Relaxed structures from a DFT study of interstitial Mg in Si (Fd-3m)

They can include metastable forms and reference structures, such as a clean host or a free molecule. Learned potentials proposed many of the starting structures, and made any amorphous part.

A periodic cell (MgSi256, charge +2), relaxed in HSE06:
257
Lattice="-10.8781 10.8781 10.8781 10.8781 -10.8781 10.8781 10.8781 10.8781 -10.8781" pbc="T T T"
Si 9.5 6.78 -6.781
Si 6.779 9.501 -6.781
Si 8.15 8.151 -5.431
Si 6.791 6.791 -4.072
Si 12.226 6.775 -4.055
Si 9.5 9.501 -4.061
Si 6.774 12.227 -4.055
Si 10.879 2.717 -2.719
Si 8.161 5.438 -2.719
Si 13.603 5.426 -2.706
Si 5.438 8.162 -2.719
Si 10.881 8.156 -2.706
Si 8.156 10.882 -2.706
Si 5.425 13.604 -2.706
Si 9.519 1.359 -1.36
Si 14.951 1.362 -1.363
Si 6.802 4.079 -1.359
Si 12.234 4.074 -1.354
Si 4.078 6.803 -1.359
Si 9.515 6.796 -1.354
Si 1.358 9.52 -1.36
Si 6.795 9.516 -1.354
Si 4.073 12.235 -1.354
Si 1.362 14.952 -1.363
Si 2.793 2.793 -0.074
Si 5.452 0.003 -0.002
Si 10.878 0 0
Si 8.163 2.721 -0.002
Si 13.595 2.717 0.003
Si 10.879 5.438 0.002
Si 0.003 5.453 -0.002
Si 5.452 5.452 -0.006
Si 2.72 8.164 -0.001
Si 8.161 8.162 0.002
Si -0.001 10.878 0
Si 5.438 10.88 0.003
Si 2.716 13.595 0.003
Si 1.444 1.445 1.275
Si 17.658 1.377 1.342
Si 1.377 17.658 1.342
Si 9.521 -1.359 1.36
Si 14.947 -1.36 1.36
Si 6.808 1.36 1.36
Si 12.234 1.359 1.36
Si 4.103 4.104 1.371
Si 9.519 4.08 1.361
Si 14.951 4.083 1.357
Si 1.359 6.809 1.36
Si 6.804 6.805 1.363
Si 12.236 6.799 1.361
Si -1.36 9.521 1.36
Si 4.079 9.52 1.361
Si 9.518 9.519 1.363
Si 1.359 12.235 1.36
Si 6.798 12.237 1.361
Si -1.36 14.948 1.36
Si 4.082 14.952 1.357
Si 5.452 -2.722 2.723
Si 10.877 -2.72 2.72
Mg -0.001 0 2.72
Si 2.775 0 2.72
Si 8.164 0 2.72
Si 13.591 0 2.72
Si 18.98 0 2.72
Si 5.452 2.722 2.716
Si 10.877 2.72 2.719
Si 16.303 2.722 2.723
Si -0.001 2.776 2.72
Si 8.161 5.44 2.718
Si 13.595 5.44 2.721
Si -2.722 5.453 2.723
Si 2.721 5.453 2.716
Si -0.001 8.165 2.72
Si 5.439 8.161 2.718
Si 10.878 8.158 2.72
Si -2.72 10.878 2.719
Si 2.719 10.878 2.719
Si 8.158 10.878 2.72
Si -0.001 13.591 2.72
Si 5.439 13.595 2.721
Si 2.721 16.304 2.723
Si -0.001 18.981 2.719
Si 9.519 -4.079 4.078
Si 14.951 -4.082 4.082
Si 6.808 -1.36 4.079
Si 12.234 -1.359 4.079
Si 4.097 1.377 4.097
Si 9.521 1.359 4.079
Si 14.947 1.36 4.079
Si 1.377 4.098 4.097
Si 6.804 4.083 4.082
Si 12.236 4.08 4.078
Si -1.36 6.809 4.079
Si 4.082 6.805 4.082
Si 9.519 6.799 4.078
Si -4.08 9.52 4.078
Si 1.359 9.522 4.079
Si 6.798 9.52 4.078
Si -1.36 12.235 4.079
Si 4.079 12.237 4.078
Si 1.359 14.948 4.079
Si -4.083 14.952 4.082
Si 1.444 -1.444 4.164
Si -1.445 1.445 4.164
Si 10.879 -5.438 5.437
Si 8.163 -2.721 5.441
Si 13.595 -2.716 5.436
Si 5.452 -0.003 5.441
Si 10.878 0 5.439
Si 16.303 0.003 5.441
Si 2.727 2.728 5.447
Si 8.16 2.716 5.436
Si 13.592 2.721 5.441
Si 5.439 5.44 5.436
Si 10.876 5.438 5.436
Si -0.004 5.453 5.441
Si -2.722 8.164 5.441
Si 2.716 8.161 5.436
Si 8.157 8.157 5.434
Si -0.001 10.878 5.439
Si 5.438 10.877 5.436
Si -2.717 13.595 5.436
Si 2.72 13.593 5.441
Si 0.003 16.304 5.441
Si 2.793 -2.793 5.513
Si -0.001 0 5.495
Si -2.794 2.794 5.513
Si 6.802 -4.079 6.798
Si 12.234 -4.073 6.793
Si 9.519 -1.359 6.799
Si 14.951 -1.362 6.802
Si 4.103 -1.348 6.823
Si 1.377 1.377 6.818
Si 6.804 1.362 6.802
Si 12.236 1.359 6.799
Si -1.349 4.104 6.823
Si 4.086 4.087 6.807
Si 9.521 4.074 6.793
Si 14.953 4.079 6.798
Si -4.079 6.803 6.798
Si 1.362 6.805 6.802
Si 6.799 6.8 6.795
Si 12.24 6.796 6.793
Si -1.359 9.52 6.799
Si 4.073 9.522 6.793
Si 9.518 9.518 6.789
Si -4.074 12.235 6.793
Si 1.358 12.237 6.799
Si 6.795 12.24 6.793
Si -1.363 14.952 6.802
Si 4.078 14.953 6.798
Si 13.603 -5.426 8.145
Si 8.152 5.426 8.145
Si 5.425 8.152 8.145
Si 10.874 8.156 8.145
Si 8.156 10.875 8.145
Si -5.426 13.604 8.145
Si 8.161 -5.438 8.158
Si 5.452 -2.726 8.172
Si 10.879 -2.717 8.158
Si 2.721 -0.003 8.172
Si 8.16 -0.001 8.159
Si 13.595 0.001 8.159
Si -0.004 2.722 8.172
Si 5.439 2.717 8.159
Si 10.876 2.717 8.158
Si 2.716 5.44 8.159
Si 13.594 5.438 8.158
Si -2.726 5.453 8.172
Si -5.439 8.162 8.158
Si -0.002 8.161 8.16
Si -2.718 10.88 8.158
Si 2.716 10.877 8.158
Si 5.438 13.595 8.158
Si 9.5 -9.501 9.5
Si 6.791 -6.791 9.511
Si 12.226 -6.774 9.494
Si 4.078 -4.079 9.523
Si 9.515 -4.074 9.515
Si 1.359 -1.36 9.528
Si 6.804 -1.357 9.524
Si -1.36 1.36 9.528
Si 4.082 1.362 9.524
Si 9.519 1.359 9.518
Si -4.079 4.079 9.523
Si 1.362 4.083 9.524
Si 6.799 4.075 9.519
Si -6.792 6.791 9.511
Si -1.357 6.805 9.524
Si 4.075 6.8 9.519
Si 9.529 6.774 9.494
Si -9.501 9.501 9.5
Si -4.074 9.516 9.515
Si 1.358 9.52 9.518
Si 6.774 9.53 9.494
Si -6.775 12.226 9.494
Si 8.084 8.085 10.804
Si 8.15 -8.15 10.87
Si 5.438 -5.438 10.881
Si 2.72 -2.721 10.883
Si 8.161 -2.717 10.881
Si -0.001 0 10.885
Si 5.439 -0.001 10.881
Si -2.722 2.721 10.883
Si 2.716 2.717 10.88
Si 8.157 2.714 10.877
Si -5.439 5.438 10.881
Si -0.002 5.44 10.881
Si 5.425 5.426 10.872
Si 10.874 5.426 10.876
Si -8.151 8.151 10.87
Si -2.718 8.162 10.881
Si 2.714 8.157 10.877
Si 5.425 10.875 10.876
Si 9.5 -6.78 12.22
Si 6.795 -4.074 12.235
Si 4.079 -1.358 12.239
Si 1.359 1.359 12.241
Si 6.798 1.359 12.239
Si -1.359 4.08 12.239
Si 4.073 4.074 12.241
Si -4.074 6.796 12.235
Si 1.358 6.799 12.239
Si 6.774 6.775 12.249
Si 9.433 9.434 12.153
Si -6.781 9.501 12.22
Si 5.438 -2.717 13.599
Si 2.719 0 13.598
Si -0.001 2.72 13.598
Si 5.438 2.717 13.596
Si -2.718 5.438 13.599
Si 2.716 5.438 13.596
Si 8.156 5.426 13.594
Si 5.425 8.156 13.594
Si 6.774 -6.774 14.946
Si -6.775 6.775 14.946
Si 4.073 -4.073 14.954
Si 1.359 -1.359 14.954
Si -1.36 1.359 14.954
Si 4.079 1.359 14.956
Si -4.074 4.074 14.954
Si 1.358 4.08 14.956
Si 5.425 -5.426 16.323
Si 2.716 -2.716 16.315
Si -0.001 0 16.311
Si 5.439 0.001 16.315
Si -2.717 2.716 16.315
Si 2.72 2.721 16.312
Si -5.426 5.426 16.324
Si 5.438 5.438 16.314
Si 4.082 -1.362 17.671
Si 1.359 1.36 17.667
Si -1.363 4.083 17.671
Si 4.078 4.079 17.673
Si 2.721 0.003 19.023
Si 0.003 2.722 19.023
Si -0.001 0 21.7

A periodic cell (MgSi256, charge +2), relaxed in DD-r2SCAN (8.5% exact exchange):
257
Lattice="-10.8755 10.8755 10.8755 10.8755 -10.8755 10.8755 10.8755 10.8755 -10.8755" pbc="T T T"
Si 9.498 6.778 -6.78
Si 6.778 9.499 -6.78
Si 8.148 8.149 -5.43
Si 6.789 6.79 -4.071
Si 12.224 6.773 -4.055
Si 9.498 9.499 -4.06
Si 6.773 12.224 -4.055
Si 10.876 2.716 -2.718
Si 8.159 5.437 -2.718
Si 13.6 5.425 -2.706
Si 5.436 8.16 -2.718
Si 10.878 8.154 -2.706
Si 8.154 10.879 -2.706
Si 5.424 13.601 -2.706
Si 9.517 1.358 -1.36
Si 14.948 1.362 -1.363
Si 6.801 4.078 -1.359
Si 12.232 4.073 -1.354
Si 4.077 6.801 -1.359
Si 9.513 6.794 -1.354
Si 1.358 9.517 -1.36
Si 6.794 9.513 -1.354
Si 4.072 12.232 -1.354
Si 1.362 14.948 -1.363
Si 2.791 2.791 -0.073
Si 5.451 0.003 -0.003
Si 10.875 0 0
Si 8.161 2.72 -0.002
Si 13.592 2.716 0.003
Si 10.876 5.437 0.002
Si 0.003 5.451 -0.003
Si 5.451 5.451 -0.006
Si 2.72 8.162 -0.002
Si 8.159 8.16 0.002
Si 0 10.876 0
Si 5.436 10.877 0.002
Si 2.716 13.592 0.003
Si 1.443 1.443 1.275
Si 17.653 1.377 1.342
Si 1.377 17.654 1.342
Si 9.519 -1.359 1.36
Si 14.944 -1.36 1.359
Si 6.807 1.36 1.359
Si 12.232 1.359 1.36
Si 4.102 4.102 1.37
Si 9.517 4.078 1.36
Si 14.948 4.082 1.357
Si 1.359 6.807 1.359
Si 6.803 6.803 1.362
Si 12.233 6.797 1.36
Si -1.359 9.519 1.36
Si 4.078 9.517 1.36
Si 9.516 9.516 1.362
Si 1.359 12.232 1.36
Si 6.797 12.234 1.36
Si -1.36 14.944 1.359
Si 4.081 14.948 1.357
Si 5.451 -2.722 2.722
Si 10.875 -2.719 2.719
Mg 0 0 2.719
Si 2.775 0 2.719
Si 8.163 0 2.719
Si 13.588 0 2.719
Si 18.975 0 2.719
Si 5.451 2.721 2.715
Si 10.875 2.719 2.719
Si 16.3 2.721 2.722
Si 0 2.775 2.719
Si 8.159 5.439 2.717
Si 13.591 5.439 2.72
Si -2.722 5.451 2.722
Si 2.721 5.451 2.715
Si 0 8.163 2.719
Si 5.438 8.159 2.717
Si 10.875 8.156 2.719
Si -2.72 10.875 2.719
Si 2.719 10.875 2.719
Si 8.156 10.875 2.719
Si 0 13.588 2.719
Si 5.438 13.592 2.72
Si 2.721 16.3 2.722
Si 0 18.976 2.719
Si 9.517 -4.078 4.077
Si 14.948 -4.082 4.081
Si 6.807 -1.36 4.078
Si 12.232 -1.359 4.078
Si 4.097 1.377 4.096
Si 9.519 1.359 4.078
Si 14.944 1.36 4.078
Si 1.376 4.097 4.096
Si 6.803 4.082 4.081
Si 12.233 4.078 4.077
Si -1.36 6.807 4.078
Si 4.081 6.803 4.081
Si 9.517 6.797 4.077
Si -4.079 9.517 4.077
Si 1.359 9.519 4.078
Si 6.797 9.517 4.077
Si -1.359 12.232 4.078
Si 4.078 12.234 4.077
Si -4.082 14.948 4.081
Si 1.359 14.944 4.078
Si 1.443 -1.443 4.162
Si -1.444 1.443 4.162
Si 10.876 -5.437 5.435
Si 8.161 -2.72 5.439
Si 13.592 -2.716 5.435
Si 5.451 -0.003 5.44
Si 10.875 0 5.438
Si 16.3 0.003 5.44
Si 2.727 2.727 5.446
Si 8.159 2.716 5.435
Si 13.589 2.72 5.439
Si 5.438 5.439 5.435
Si 10.874 5.437 5.435
Si -0.004 5.451 5.44
Si -2.721 8.162 5.439
Si 2.716 8.159 5.435
Si 8.155 8.155 5.432
Si 0 10.876 5.438
Si 5.436 10.874 5.435
Si -2.716 13.592 5.435
Si 2.72 13.589 5.439
Si 0.003 16.3 5.44
Si 2.791 -2.791 5.51
Si 0 0 5.494
Si -2.792 2.791 5.51
Si 6.801 -4.078 6.796
Si 12.232 -4.073 6.791
Si 9.517 -1.358 6.797
Si 14.948 -1.362 6.8
Si 4.102 -1.348 6.821
Si 1.376 1.377 6.816
Si 6.803 1.362 6.8
Si 12.233 1.358 6.797
Si -1.349 4.102 6.821
Si 4.086 4.086 6.805
Si 9.519 4.073 6.791
Si 14.949 4.078 6.796
Si -4.078 6.801 6.796
Si 1.362 6.803 6.8
Si 6.797 6.798 6.793
Si 12.237 6.794 6.791
Si -1.359 9.517 6.797
Si 4.072 9.519 6.791
Si 9.516 9.516 6.787
Si -4.073 12.232 6.791
Si 1.358 12.234 6.797
Si 6.794 12.238 6.791
Si -1.362 14.948 6.8
Si 4.077 14.95 6.797
Si 13.6 -5.425 8.143
Si 8.15 5.425 8.143
Si 5.424 8.15 8.143
Si 10.872 8.154 8.143
Si 8.154 10.872 8.143
Si -5.425 13.601 8.143
Si 8.159 -5.437 8.156
Si 5.451 -2.725 8.17
Si 10.876 -2.716 8.156
Si 2.721 -0.003 8.17
Si 8.159 -0.001 8.157
Si 13.591 0.001 8.157
Si -0.004 2.721 8.17
Si 5.438 2.716 8.157
Si 10.874 2.716 8.156
Si 2.716 5.439 8.157
Si 13.591 5.437 8.156
Si -2.726 5.451 8.17
Si -5.437 8.16 8.156
Si -0.002 8.159 8.157
Si -2.717 10.877 8.156
Si 2.716 10.874 8.156
Si 5.436 13.591 8.156
Si 9.498 -9.499 9.497
Si 6.789 -6.79 9.508
Si 12.224 -6.773 9.492
Si 4.077 -4.078 9.52
Si 9.513 -4.073 9.513
Si 1.359 -1.36 9.526
Si 6.803 -1.356 9.522
Si -1.36 1.36 9.526
Si 4.081 1.362 9.522
Si 9.517 1.358 9.516
Si -4.078 4.078 9.52
Si 1.362 4.082 9.522
Si 6.797 4.074 9.516
Si -6.79 6.79 9.508
Si -1.357 6.803 9.522
Si 4.074 6.798 9.516
Si 9.527 6.773 9.492
Si -9.499 9.499 9.497
Si -4.073 9.514 9.513
Si 1.358 9.517 9.516
Si 6.773 9.527 9.492
Si -6.774 12.224 9.492
Si 8.084 8.084 10.803
Si 8.148 -8.149 10.867
Si 5.436 -5.437 10.878
Si 2.72 -2.72 10.88
Si 8.159 -2.717 10.878
Si 0 0 10.882
Si 5.438 -0.001 10.878
Si -2.721 2.72 10.88
Si 2.716 2.716 10.878
Si 8.155 2.714 10.874
Si -5.437 5.437 10.878
Si -0.002 5.439 10.878
Si 5.424 5.425 10.869
Si 10.872 5.424 10.873
Si -8.149 8.149 10.867
Si -2.717 8.16 10.878
Si 2.713 8.155 10.874
Si 5.424 10.872 10.873
Si 9.498 -6.778 12.217
Si 6.794 -4.073 12.232
Si 4.078 -1.358 12.236
Si 1.359 1.359 12.238
Si 6.797 1.358 12.236
Si -1.359 4.078 12.236
Si 4.072 4.073 12.238
Si -4.073 6.794 12.232
Si 1.358 6.797 12.236
Si 6.773 6.773 12.246
Si 9.432 9.432 12.151
Si -6.779 9.499 12.217
Si 5.436 -2.716 13.596
Si 2.719 0 13.594
Si 0 2.719 13.594
Si 5.436 2.716 13.593
Si -2.717 5.437 13.596
Si 2.716 5.437 13.593
Si 8.154 5.424 13.591
Si 5.424 8.154 13.591
Si 6.773 -6.773 14.943
Si -6.774 6.773 14.943
Si 4.072 -4.073 14.951
Si 1.359 -1.359 14.951
Si -1.359 1.359 14.951
Si 4.078 1.358 14.953
Si -4.073 4.073 14.951
Si 1.358 4.078 14.953
Si 5.424 -5.425 16.319
Si 2.716 -2.716 16.311
Si 0 0 16.307
Si 5.438 0.001 16.311
Si -2.716 2.716 16.311
Si 2.72 2.72 16.308
Si -5.425 5.425 16.319
Si 5.436 5.437 16.31
Si 4.081 -1.362 17.667
Si 1.359 1.36 17.663
Si -1.362 4.082 17.667
Si 4.077 4.078 17.668
Si 2.721 0.003 19.019
Si 0.003 2.721 19.019
Si 0 0 21.694

A periodic cell (MgSi256, charge +2), relaxed in r2SCAN:
257
Lattice="-10.8885 10.8885 10.8885 10.8885 -10.8885 10.8885 10.8885 10.8885 -10.8885" pbc="T T T"
Si 9.51 6.786 -6.788
Si 6.786 9.51 -6.788
Si 8.158 8.158 -5.436
Si 6.797 6.798 -4.076
Si 12.238 6.781 -4.059
Si 9.51 9.51 -4.064
Si 6.781 12.238 -4.059
Si 10.889 2.72 -2.721
Si 8.169 5.443 -2.721
Si 13.617 5.431 -2.709
Si 5.443 8.169 -2.721
Si 10.891 8.164 -2.709
Si 8.163 10.892 -2.709
Si 5.431 13.617 -2.709
Si 9.528 1.36 -1.361
Si 14.966 1.364 -1.364
Si 6.809 4.083 -1.361
Si 12.246 4.078 -1.356
Si 4.082 6.81 -1.361
Si 9.524 6.802 -1.356
Si 1.36 9.529 -1.361
Si 6.802 9.525 -1.356
Si 4.077 12.246 -1.356
Si 1.363 14.966 -1.364
Si 2.794 2.795 -0.073
Si 5.457 0.003 -0.003
Si 10.888 0 0
Si 8.171 2.724 -0.002
Si 13.608 2.719 0.003
Si 10.889 5.443 0.002
Si 0.003 5.458 -0.003
Si 5.457 5.457 -0.007
Si 2.723 8.171 -0.002
Si 8.169 8.169 0.002
Si 0 10.888 0
Si 5.443 10.89 0.002
Si 2.719 13.608 0.003
Si 1.445 1.445 1.277
Si 17.674 1.378 1.343
Si 1.378 17.675 1.343
Si 9.53 -1.361 1.361
Si 14.962 -1.361 1.361
Si 6.815 1.361 1.361
Si 12.246 1.361 1.361
Si 4.107 4.107 1.372
Si 9.528 4.083 1.362
Si 14.966 4.086 1.358
Si 1.361 6.815 1.361
Si 6.811 6.811 1.364
Si 12.248 6.805 1.362
Si -1.361 9.53 1.361
Si 4.083 9.529 1.362
Si 9.527 9.528 1.364
Si 1.36 12.247 1.361
Si 6.805 12.248 1.362
Si -1.362 14.962 1.361
Si 4.086 14.966 1.358
Si 5.457 -2.725 2.725
Si 10.888 -2.722 2.722
Mg 0 0 2.722
Si 2.779 0 2.722
Si 8.172 0 2.722
Si 13.604 0 2.722
Si 18.998 0 2.722
Si 5.457 2.725 2.719
Si 10.888 2.722 2.722
Si 16.319 2.725 2.725
Si 0 2.779 2.722
Si 8.169 5.445 2.721
Si 13.608 5.445 2.723
Si -2.725 5.458 2.725
Si 2.724 5.458 2.719
Si 0 8.173 2.722
Si 5.445 8.169 2.721
Si 10.888 8.166 2.722
Si -2.723 10.888 2.722
Si 2.722 10.888 2.722
Si 8.166 10.888 2.722
Si 0 13.604 2.722
Si 5.445 13.608 2.723
Si 2.724 16.319 2.725
Si 0 18.998 2.722
Si 9.528 -4.083 4.082
Si 14.966 -4.086 4.086
Si 6.815 -1.361 4.083
Si 12.246 -1.361 4.083
Si 4.102 1.378 4.1
Si 9.53 1.361 4.083
Si 14.962 1.361 4.083
Si 1.378 4.102 4.1
Si 6.811 4.086 4.086
Si 12.248 4.083 4.082
Si -1.362 6.815 4.083
Si 4.086 6.811 4.086
Si 9.528 6.805 4.082
Si -4.084 9.529 4.082
Si 1.36 9.53 4.083
Si 6.805 9.529 4.082
Si -1.361 12.247 4.083
Si 4.083 12.248 4.082
Si -4.087 14.966 4.086
Si 1.361 14.962 4.083
Si 1.445 -1.445 4.167
Si -1.446 1.445 4.167
Si 10.889 -5.443 5.442
Si 8.171 -2.724 5.446
Si 13.608 -2.719 5.441
Si 5.457 -0.003 5.447
Si 10.888 0 5.444
Si 16.319 0.003 5.447
Si 8.168 2.719 5.441
Si 13.605 2.724 5.446
Si 5.445 5.445 5.441
Si 10.887 5.443 5.441
Si -0.004 5.458 5.447
Si -2.724 8.171 5.446
Si 2.719 8.169 5.441
Si 8.165 8.165 5.439
Si 0 10.888 5.444
Si 5.443 10.887 5.441
Si -2.72 13.608 5.441
Si 2.723 13.605 5.446
Si 0.003 16.319 5.447
Si 2.794 -2.795 5.517
Si 0 0 5.501
Si 2.73 2.73 5.452
Si -2.795 2.795 5.517
Si 6.809 -4.083 6.805
Si 12.246 -4.078 6.799
Si 4.107 -1.35 6.829
Si 9.528 -1.36 6.805
Si 14.966 -1.364 6.808
Si 1.378 1.378 6.824
Si 6.811 1.364 6.808
Si 12.248 1.36 6.805
Si -1.35 4.107 6.829
Si 4.09 4.091 6.813
Si 9.53 4.077 6.799
Si 14.967 4.083 6.805
Si -4.083 6.81 6.805
Si 1.363 6.811 6.808
Si 6.805 6.806 6.801
Si 12.252 6.802 6.799
Si -1.36 9.529 6.805
Si 4.077 9.531 6.799
Si 9.527 9.527 6.795
Si -4.078 12.246 6.799
Si 1.36 12.248 6.805
Si 6.802 12.252 6.799
Si -1.364 14.966 6.808
Si 4.082 14.967 6.805
Si 8.169 -5.443 8.165
Si 13.617 -5.431 8.153
Si 5.457 -2.729 8.179
Si 10.889 -2.72 8.165
Si 2.724 -0.003 8.18
Si 8.169 -0.001 8.167
Si 13.608 0.001 8.167
Si -0.004 2.725 8.18
Si 5.445 2.719 8.167
Si 10.887 2.719 8.165
Si 2.719 5.445 8.167
Si 8.16 5.431 8.153
Si 13.607 5.443 8.165
Si -2.729 5.457 8.179
Si -5.444 8.169 8.165
Si -0.002 8.169 8.167
Si 5.431 8.16 8.153
Si 10.885 8.164 8.153
Si -2.72 10.89 8.165
Si 2.719 10.887 8.165
Si 8.163 10.885 8.153
Si -5.431 13.617 8.153
Si 5.443 13.608 8.165
Si 9.51 -9.51 9.508
Si 6.797 -6.798 9.52
Si 12.238 -6.781 9.503
Si 4.082 -4.083 9.531
Si 9.524 -4.077 9.524
Si 1.361 -1.361 9.537
Si 6.811 -1.358 9.533
Si -1.362 1.361 9.537
Si 4.086 1.364 9.533
Si 9.528 1.36 9.527
Si -4.083 4.083 9.532
Si 1.363 4.086 9.533
Si 6.805 4.079 9.528
Si -6.798 6.798 9.52
Si -1.358 6.811 9.533
Si 4.079 6.806 9.528
Si 9.538 6.781 9.503
Si -9.51 9.51 9.508
Si -4.078 9.525 9.524
Si 1.36 9.529 9.527
Si 6.781 9.538 9.503
Si -6.782 12.238 9.503
Si 8.093 8.094 10.816
Si 8.158 -8.158 10.88
Si 5.443 -5.443 10.891
Si 2.723 -2.724 10.893
Si 8.169 -2.72 10.891
Si 0 0 10.895
Si 5.445 -0.001 10.891
Si -2.724 2.724 10.893
Si 2.719 2.719 10.891
Si 8.165 2.717 10.887
Si -5.444 5.443 10.891
Si -0.002 5.445 10.891
Si 5.431 5.431 10.882
Si 10.885 5.431 10.886
Si -8.159 8.158 10.88
Si -2.72 8.169 10.891
Si 2.717 8.165 10.887
Si 5.43 10.885 10.886
Si 9.51 -6.786 12.232
Si 6.802 -4.077 12.247
Si -4.078 6.802 12.247
Si 9.443 9.443 12.165
Si -6.787 9.51 12.232
Si 4.083 -1.36 12.25
Si 1.36 1.361 12.252
Si 6.805 1.36 12.25
Si -1.36 4.083 12.251
Si 4.077 4.077 12.253
Si 1.36 6.805 12.251
Si 6.781 6.781 12.26
Si 5.443 -2.72 13.612
Si 2.722 0 13.61
Si 0 2.722 13.61
Si 5.443 2.72 13.609
Si -2.72 5.443 13.612
Si 2.719 5.443 13.609
Si 8.163 5.431 13.607
Si 5.43 8.164 13.607
Si 6.781 -6.781 14.96
Si 4.077 -4.078 14.968
Si 1.36 -1.361 14.969
Si -1.361 1.361 14.969
Si 4.083 1.36 14.97
Si -4.078 4.077 14.968
Si 1.36 4.083 14.97
Si -6.782 6.781 14.96
Si 5.431 -5.431 16.339
Si 2.719 -2.719 16.33
Si 0 0 16.326
Si 5.445 0.001 16.33
Si -2.719 2.719 16.33
Si 2.723 2.724 16.327
Si -5.431 5.431 16.339
Si 5.443 5.443 16.33
Si 4.086 -1.364 17.688
Si 1.361 1.361 17.684
Si -1.364 4.086 17.688
Si 4.082 4.083 17.689
Si 2.724 0.003 19.041
Si 0.003 2.725 19.041
Si 0 0 21.72
